Relaxed structures: Fm-3m NaBr(100) on Pbam Bi2Al4O9(100)

8 cells of NaBr(100) on 3 of Bi2Al4O9(100), with [011] along [010]; the film is strained by +2.2% and −2.7% in the plane and +0.3% along its normal. The learned potential PET-MAD placed the film on the substrate, for up to three pairs of terminations. DFT then relaxed up to 6 Å on each side of the interface, with the rest of the substrate held and the rest of the film rigid, and the same atoms of each slab alone.

The interface (60 Al, 30 Bi, 56 Br, 56 Na and 135 O atoms), relaxed in r2SCAN+rVV10:
337
Lattice="0 8.1016 0 -17.0299 0 0 0 0 56" pbc="T T F"
Bi -11.352 1.064 7.484
Bi -5.675 1.064 7.484
Bi 0.001 1.064 7.484
O -11.352 7.503 8.697
O -5.676 7.503 8.697
O 0.001 7.503 8.697
O -15.659 1.789 8.808
O -12.726 1.779 8.812
O -9.983 1.789 8.808
O -7.049 1.779 8.812
O -4.306 1.789 8.808
O -1.372 1.779 8.812
O -14.193 7.452 8.898
O -8.516 7.452 8.898
O -2.84 7.452 8.898
Al -14.192 2.262 9.581
Al -8.516 2.262 9.581
Al -2.839 2.262 9.581
Al -15.594 7.83 9.862
Al -12.789 7.832 9.859
Al -9.917 7.83 9.862
Al -7.113 7.832 9.859
Al -4.24 7.83 9.862
Al -1.436 7.832 9.859
O -14.193 3.84 10.202
O -8.516 3.84 10.202
O -2.839 3.84 10.202
O -11.354 0.478 10.935
O -5.678 0.478 10.935
O -0.001 0.478 10.935
O -14.196 0.953 10.902
O -8.52 0.953 10.902
O -2.843 0.953 10.902
O -15.581 6.399 11.004
O -12.803 6.402 11.004
O -9.905 6.399 11.004
O -7.126 6.402 11.004
O -4.228 6.399 11.004
O -1.449 6.402 11.004
Al -14.191 5.299 11.127
Al -8.514 5.299 11.127
Al -2.838 5.299 11.127
Bi -11.353 2.693 11.254
Bi -5.677 2.693 11.254
Bi 0 2.693 11.254
Bi -11.354 6.749 12.528
Bi -5.677 6.749 12.528
Bi -0.001 6.749 12.528
Al -14.192 1.318 12.673
Al -8.516 1.318 12.673
Al -2.839 1.318 12.673
O -11.353 4.592 12.716
O -5.676 4.592 12.716
O 0 4.592 12.716
O -12.761 2.356 12.849
O -7.085 2.356 12.849
O -1.408 2.356 12.849
O -14.192 4.758 12.796
O -8.515 4.758 12.796
O -2.839 4.758 12.796
O -15.623 2.356 12.852
O -9.947 2.356 12.852
O -4.27 2.356 12.852
O -14.192 0 13.817
O -8.515 0 13.817
O -2.838 0 13.817
Al -15.553 4.051 13.817
Al -12.831 4.051 13.817
Al -9.876 4.051 13.817
Al -7.154 4.051 13.817
Al -4.199 4.051 13.817
Al -1.477 4.051 13.817
O -15.609 5.721 14.791
O -12.774 5.721 14.791
O -9.932 5.721 14.791
O -7.098 5.721 14.791
O -4.256 5.721 14.791
O -1.421 5.721 14.791
O -14.192 3.345 14.874
O -8.515 3.345 14.874
O -2.838 3.345 14.874
O -11.353 3.496 14.918
O -5.677 3.496 14.918
O 0 3.496 14.918
Al -14.192 6.788 14.962
Al -8.515 6.788 14.962
Al -2.838 6.788 14.962
Bi -11.353 1.337 15.101
Bi -5.677 1.337 15.101
Bi 0 1.337 15.101
Bi -11.353 5.388 16.38
Bi -5.677 5.388 16.38
Bi 0 5.388 16.38
Al -14.192 2.737 16.52
Al -8.515 2.737 16.52
Al -2.838 2.737 16.52
O -14.192 7.396 16.607
O -8.515 7.396 16.607
O -2.838 7.396 16.607
O -11.353 7.547 16.563
O -5.677 7.547 16.563
O 0 7.547 16.563
O -15.609 1.67 16.691
O -12.774 1.67 16.691
O -9.932 1.67 16.691
O -7.098 1.67 16.691
O -4.256 1.67 16.691
O -1.421 1.67 16.691
Al -15.553 0 17.665
Al -12.831 0 17.665
Al -9.876 0 17.665
Al -7.154 0 17.665
Al -4.199 0 17.665
Al -1.477 0 17.665
O -14.192 4.051 17.665
O -8.515 4.051 17.665
O -2.838 4.051 17.665
O -15.609 6.432 18.638
O -12.774 6.432 18.638
O -9.932 6.432 18.638
O -7.098 6.432 18.638
O -4.256 6.432 18.638
O -1.421 6.432 18.638
O -14.192 0.706 18.722
O -8.515 0.706 18.722
O -2.838 0.706 18.722
O -11.353 0.554 18.766
O -5.677 0.554 18.766
O 0 0.554 18.766
Al -14.192 5.364 18.809
Al -8.515 5.364 18.809
Al -2.838 5.364 18.809
Bi -11.353 2.713 18.949
Bi -5.677 2.713 18.949
Bi 0 2.713 18.949
Bi -11.353 6.764 20.228
Bi -5.677 6.764 20.228
Bi 0 6.764 20.228
Al -14.192 1.313 20.368
Al -8.515 1.313 20.368
Al -2.838 1.313 20.368
O -11.353 4.605 20.411
O -5.677 4.605 20.411
O 0 4.605 20.411
O -15.609 2.381 20.539
O -12.774 2.381 20.539
O -9.932 2.381 20.539
O -7.098 2.381 20.539
O -4.256 2.381 20.539
O -1.421 2.381 20.539
O -14.192 4.757 20.455
O -8.515 4.757 20.455
O -2.838 4.757 20.455
O -14.192 0 21.512
O -8.515 0 21.512
O -2.838 0 21.512
Al -15.553 4.051 21.512
Al -12.831 4.051 21.512
Al -9.876 4.051 21.512
Al -7.154 4.051 21.512
Al -4.199 4.051 21.512
Al -1.477 4.051 21.512
O -14.192 3.345 22.537
O -8.515 3.342 22.535
O -2.838 3.346 22.538
O -15.622 5.748 22.48
O -12.757 5.748 22.471
O -9.95 5.745 22.474
O -7.08 5.746 22.477
O -4.272 5.748 22.471
O -1.408 5.75 22.479
O -11.354 3.511 22.625
O -5.676 3.512 22.625
O -0.001 3.513 22.624
Al -8.516 6.779 22.644
Al -14.188 6.783 22.654
Al -2.842 6.784 22.657
Bi -11.356 1.347 22.827
Bi -5.672 1.349 22.826
Bi -0.001 1.351 22.824
Bi -11.356 5.41 24.07
Bi -5.673 5.412 24.071
Bi -0.002 5.414 24.074
Al -14.187 2.793 24.204
Al -8.514 2.781 24.2
Al -2.837 2.797 24.205
O -15.579 1.696 24.344
O -9.905 1.688 24.343
O -7.124 1.684 24.342
O -1.45 1.694 24.347
O -12.799 1.697 24.352
O -4.23 1.706 24.353
O -14.173 7.152 24.426
O -8.519 7.154 24.407
O -2.857 7.151 24.433
O -11.36 7.627 24.405
O -5.663 7.628 24.405
O -0.001 7.627 24.395
O -8.513 4.243 25.122
O -14.159 4.253 25.128
O -2.846 4.257 25.13
Al -9.914 0.245 25.488
Al -7.114 0.24 25.489
Al -15.593 0.257 25.491
Al -12.789 0.263 25.503
Al -4.24 0.274 25.502
Al -1.435 0.256 25.498
Al -14.171 5.835 25.732
Al -8.517 5.83 25.705
Al -2.853 5.837 25.742
O -8.514 0.653 26.444
O -9.982 6.358 26.443
O -7.045 6.365 26.426
O -14.197 0.659 26.454
O -2.835 0.663 26.457
O -15.653 6.342 26.451
O -4.297 6.337 26.543
O -12.731 6.359 26.525
O -1.378 6.356 26.469
O -17.026 0.587 26.669
O -11.348 0.594 26.681
O -5.678 0.59 26.679
Bi -17.018 6.979 27.825
Bi -11.321 7.001 27.843
Bi -5.712 6.995 27.842
Na -14.96 2.466 30.505
Na -2.257 2.471 30.492
Na -10.712 2.44 30.558
Na -6.517 2.442 30.553
Br -12.839 4.517 30.63
Br -4.383 4.522 30.628
Br -0.095 4.529 30.644
Br -12.857 0.416 30.719
Br -8.615 0.361 30.652
Br -4.36 0.431 30.738
Br -8.614 4.487 30.655
Br -0.1 0.49 30.836
Na -14.95 6.508 30.92
Na -2.265 6.512 30.908
Na -10.698 6.461 31.039
Na -6.533 6.466 31.025
Br -10.739 2.449 33.631
Br -6.485 2.45 33.63
Br -14.991 2.465 33.637
Br -2.232 2.467 33.64
Na -12.876 0.455 33.69
Na -8.611 0.452 33.663
Na -4.346 0.456 33.697
Na -0.099 0.462 33.735
Na -12.871 4.448 33.659
Na -8.611 4.437 33.674
Na -4.353 4.45 33.657
Na -0.098 4.455 33.656
Br -14.994 6.5 33.744
Br -2.23 6.5 33.74
Br -10.738 6.497 33.795
Br -6.486 6.497 33.788
Br -12.87 0.427 36.652
Br -8.612 0.427 36.652
Br -4.355 0.427 36.652
Br -0.097 0.427 36.652
Na -14.998 2.452 36.652
Na -10.741 2.452 36.652
Na -6.483 2.452 36.652
Na -2.226 2.452 36.652
Br -12.87 4.477 36.652
Br -8.612 4.477 36.652
Br -4.355 4.477 36.652
Br -0.097 4.477 36.652
Na -14.998 6.503 36.652
Na -10.741 6.503 36.652
Na -6.483 6.503 36.652
Na -2.226 6.503 36.652
Na -12.87 0.427 39.605
Na -8.612 0.427 39.605
Na -4.355 0.427 39.605
Na -0.097 0.427 39.605
Br -14.998 2.452 39.605
Br -10.741 2.452 39.605
Br -6.483 2.452 39.605
Br -2.226 2.452 39.605
Na -12.87 4.477 39.605
Na -8.612 4.477 39.605
Na -4.355 4.477 39.605
Na -0.097 4.477 39.605
Br -14.998 6.503 39.605
Br -10.741 6.503 39.605
Br -6.483 6.503 39.605
Br -2.226 6.503 39.605
Br -12.87 0.427 42.559
Br -8.612 0.427 42.559
Br -4.355 0.427 42.559
Br -0.097 0.427 42.559
Na -14.998 2.452 42.559
Na -10.741 2.452 42.559
Na -6.483 2.452 42.559
Na -2.226 2.452 42.559
Br -12.87 4.477 42.559
Br -8.612 4.477 42.559
Br -4.355 4.477 42.559
Br -0.097 4.477 42.559
Na -14.998 6.503 42.559
Na -10.741 6.503 42.559
Na -6.483 6.503 42.559
Na -2.226 6.503 42.559
Na -12.861 0.429 45.533
Na -8.603 0.429 45.533
Na -4.346 0.429 45.533
Na -0.088 0.429 45.533
Br -14.998 2.449 45.495
Br -10.74 2.449 45.495
Br -6.483 2.449 45.495
Br -2.225 2.449 45.495
Na -12.861 4.479 45.533
Na -8.603 4.479 45.533
Na -4.346 4.479 45.533
Na -0.088 4.479 45.533
Br -14.998 6.5 45.495
Br -10.74 6.5 45.495
Br -6.483 6.5 45.495
Br -2.225 6.5 45.495
Na -14.995 2.449 48.396
Na -10.738 2.449 48.396
Na -6.48 2.449 48.396
Na -2.223 2.449 48.396
Na -14.995 6.5 48.396
Na -10.738 6.5 48.396
Na -6.48 6.5 48.396
Na -2.223 6.5 48.396
Br -12.868 0.421 48.528
Br -8.61 0.421 48.528
Br -4.353 0.421 48.528
Br -0.095 0.421 48.528
Br -12.868 4.472 48.528
Br -8.61 4.472 48.528
Br -4.353 4.472 48.528
Br -0.095 4.472 48.528

The strained slab of Fm-3m NaBr(100) alone (56 Br and 56 Na atoms), relaxed in r2SCAN+rVV10:
112
Lattice="0 8.1016 0 -17.0299 0 0 0 0 32" pbc="T T F"
Br -12.871 0.408 7.082
Br -8.613 0.409 7.081
Br -4.356 0.408 7.082
Br -0.098 0.407 7.082
Br -12.871 4.458 7.082
Br -8.614 4.458 7.083
Br -4.355 4.457 7.083
Br -0.098 4.456 7.084
Na -14.998 2.433 7.218
Na -10.742 2.434 7.218
Na -6.482 2.433 7.218
Na -2.226 2.433 7.216
Na -14.997 6.484 7.215
Na -10.74 6.484 7.219
Na -6.485 6.482 7.22
Na -2.225 6.482 7.213
Na -12.875 0.412 10.063
Na -8.616 0.414 10.062
Na -4.356 0.412 10.061
Na -0.1 0.413 10.06
Br -15.004 2.434 10.108
Br -10.746 2.435 10.109
Br -6.486 2.435 10.109
Br -2.229 2.434 10.107
Na -12.875 4.461 10.063
Na -8.616 4.459 10.065
Na -4.356 4.461 10.064
Na -0.1 4.462 10.063
Br -15.003 6.488 10.106
Br -10.744 6.486 10.106
Br -6.488 6.486 10.107
Br -2.229 6.487 10.107
Br -12.874 0.415 13.042
Br -8.617 0.415 13.042
Br -4.359 0.415 13.042
Br -0.102 0.415 13.042
Na -15.003 2.441 13.042
Na -10.745 2.441 13.042
Na -6.488 2.441 13.042
Na -2.23 2.441 13.042
Br -12.874 4.466 13.042
Br -8.617 4.466 13.042
Br -4.359 4.466 13.042
Br -0.102 4.466 13.042
Na -15.003 6.492 13.042
Na -10.745 6.492 13.042
Na -6.488 6.492 13.042
Na -2.23 6.492 13.042
Na -12.874 0.415 15.996
Na -8.617 0.415 15.996
Na -4.359 0.415 15.996
Na -0.102 0.415 15.996
Br -15.003 2.441 15.996
Br -10.745 2.441 15.996
Br -6.488 2.441 15.996
Br -2.23 2.441 15.996
Na -12.874 4.466 15.996
Na -8.617 4.466 15.996
Na -4.359 4.466 15.996
Na -0.102 4.466 15.996
Br -15.003 6.492 15.996
Br -10.745 6.492 15.996
Br -6.488 6.492 15.996
Br -2.23 6.492 15.996
Br -12.874 0.415 18.95
Br -8.617 0.415 18.95
Br -4.359 0.415 18.95
Br -0.102 0.415 18.95
Na -15.003 2.441 18.95
Na -10.745 2.441 18.95
Na -6.488 2.441 18.95
Na -2.23 2.441 18.95
Br -12.874 4.466 18.95
Br -8.617 4.466 18.95
Br -4.359 4.466 18.95
Br -0.102 4.466 18.95
Na -15.003 6.492 18.95
Na -10.745 6.492 18.95
Na -6.488 6.492 18.95
Na -2.23 6.492 18.95
Na -12.865 0.417 21.924
Na -8.607 0.417 21.924
Na -4.35 0.417 21.924
Na -0.093 0.417 21.924
Br -15.002 2.438 21.885
Br -10.745 2.438 21.885
Br -6.487 2.438 21.885
Br -2.23 2.438 21.885
Na -12.865 4.468 21.924
Na -8.607 4.468 21.924
Na -4.35 4.468 21.924
Na -0.093 4.468 21.924
Br -15.002 6.488 21.885
Br -10.745 6.488 21.885
Br -6.487 6.488 21.885
Br -2.23 6.488 21.885
Na -15 2.438 24.787
Na -10.742 2.438 24.787
Na -6.485 2.438 24.787
Na -2.227 2.438 24.787
Na -15 6.489 24.787
Na -10.742 6.489 24.787
Na -6.485 6.489 24.787
Na -2.227 6.489 24.787
Br -12.872 0.41 24.919
Br -8.615 0.41 24.919
Br -4.357 0.41 24.919
Br -0.1 0.41 24.919
Br -12.872 4.461 24.919
Br -8.615 4.461 24.919
Br -4.357 4.461 24.919
Br -0.1 4.461 24.919
